Relaxed crystal structures

Sr3MgIrO6 (R-3c), relaxed in r2SCAN:
{"group": "R-3c", "cell": {"a": 9.643, "c": 11.096}, "sites": [["Sr", "18e", 0.3649, 0, 0.25], ["Mg", "6a", 0, 0, 0.25], ["Ir", "6b", 0, 0, 0], ["O", "36f", 0.0205, 0.1718, 0.3847]]}

MgIrB4 (Pbam), relaxed in r2SCAN:
{"group": "Pbam", "cell": {"a": 5.869, "b": 11.279, "c": 3.438}, "sites": [["Mg", "4g", 0.1285, 0.1505, 0], ["Ir", "4g", 0.1506, 0.4031, 0], ["B", "4h", 0.3006, 0.3134, 0.5], ["B", "4h", 0.3665, 0.4729, 0.5], ["B", "4h", 0.3857, 0.0497, 0.5], ["B", "4h", 0.4798, 0.1943, 0.5]]}

WOs2Ir (Cmcm), relaxed in r2SCAN:
{"group": "Cmcm", "cell": {"a": 5.527, "b": 9.536, "c": 4.38}, "sites": [["W", "4c", 0, 0.3362, 0.25], ["Ir", "4c", 0, 0.834, 0.25], ["Os", "8g", 0.2531, 0.0805, 0.25]]}

Os2IrB6 (Pmmn), relaxed in r2SCAN:
{"group": "Pmmn", "origin": 2, "cell": {"a": 4.72, "b": 8.651, "c": 4.073}, "sites": [["Ir", "2a", 0.25, 0.25, 0.1632], ["Os", "4e", 0.25, 0.5825, 0.1597], ["B", "4f", 0.0561, 0.25, 0.6497], ["B", "8g", 0.059, 0.5815, 0.6402]]}

Re2IrB6 (Cmcm), relaxed in r2SCAN:
{"group": "Cmcm", "cell": {"a": 8.762, "b": 5.05, "c": 7.399}, "sites": [["Ir", "4c", 0, 0.335, 0.25], ["Re", "8g", 0.3336, 0.3338, 0.25], ["B", "8f", 0, 0.3294, 0.5504], ["B", "16h", 0.3313, 0.3347, 0.5494]]}

MoRuIrB6 (Ama2), relaxed in r2SCAN:
{"group": "Ama2", "cell": {"a": 7.415, "b": 5.051, "c": 8.749}, "sites": [["Ir", "4b", 0.25, 0.3357, 0], ["Mo", "4b", 0.25, 0.3304, 0.3318], ["Ru", "4b", 0.25, 0.3363, 0.6644], ["B", "8c", 0.5485, 0.3308, -0.0004], ["B", "8c", 0.5494, 0.3331, 0.3309], ["B", "8c", 0.5463, 0.3347, 0.666]]}

W4Re3Ir (Im-3m), relaxed in r2SCANh:
{"group": "Im-3m", "cell": {"a": 6.252}, "sites": [["Ir", "2a", 0, 0, 0], ["Re", "6b", 0, 0.5, 0.5], ["W", "8c", 0.25, 0.25, 0.25]]}

ReIrB2 (Imm2), relaxed in r2SCAN:
{"group": "Imm2", "cell": {"a": 2.936, "b": 5.743, "c": 4.995}, "sites": [["Re", "2a", 0, 0, 0], ["Ir", "2b", 0, 0.5, -0.0007], ["B", "4d", 0, 0.2498, 0.3338]]}

ReIrB4 (Pmma), relaxed in r2SCAN:
{"group": "Pmma", "cell": {"a": 7.329, "b": 3.004, "c": 4.998}, "sites": [["Re", "2e", 0.25, 0, 0.3308], ["Ir", "2f", 0.25, 0.5, 0.833], ["B", "4i", 0.5508, 0, 0.3327], ["B", "4j", 0.5515, 0.5, 0.8291]]}

WIrB4 (Pmma), relaxed in r2SCAN:
{"group": "Pmma", "cell": {"a": 7.491, "b": 2.955, "c": 5.044}, "sites": [["W", "2e", 0.25, 0, 0.3289], ["Ir", "2f", 0.25, 0.5, 0.8398], ["B", "4i", 0.5464, 0, 0.3348], ["B", "4j", 0.5456, 0.5, 0.8298]]}

WIr2B6 (Cmcm), relaxed in r2SCAN:
{"group": "Cmcm", "cell": {"a": 8.8, "b": 5.093, "c": 7.43}, "sites": [["W", "4c", 0, 0.3306, 0.25], ["Ir", "8g", 0.333, 0.3364, 0.25], ["B", "8f", 0, 0.3346, 0.5475], ["B", "16h", 0.3333, 0.3323, 0.5465]]}

Re2IrB6 (Pmmn), relaxed in r2SCAN:
{"group": "Pmmn", "origin": 2, "cell": {"a": 4.661, "b": 8.709, "c": 4.087}, "sites": [["Ir", "2a", 0.25, 0.25, 0.1452], ["Re", "4e", 0.25, 0.5856, 0.1449], ["B", "4f", 0.0506, 0.25, 0.6355], ["B", "8g", 0.057, 0.5799, 0.6272]]}

Re2IrB6 (Cmcm), relaxed in r2SCAN:
{"group": "Cmcm", "cell": {"a": 2.936, "b": 15.114, "c": 7.39}, "sites": [["Ir", "4c", 0, 0.1113, 0.25], ["Re", "4c", 0, 0.4421, 0.25], ["Re", "4c", 0, 0.7793, 0.25], ["B", "8f", 0, 0.1113, 0.5496], ["B", "8f", 0, 0.4451, 0.5489], ["B", "8f", 0, 0.7759, 0.5496]]}

Re2IrB6 (P-62m), relaxed in r2SCAN:
{"group": "P-62m", "cell": {"a": 5.065, "c": 7.383}, "sites": [["Re", "1a", 0, 0, 0], ["Ir", "2c", "1/3", "2/3", 0], ["Re", "3g", 0.3354, 0, 0.5], ["B", "2e", 0, 0, 0.3022], ["B", "4h", "1/3", "2/3", 0.3009], ["B", "6i", 0.3303, 0, 0.2021]]}
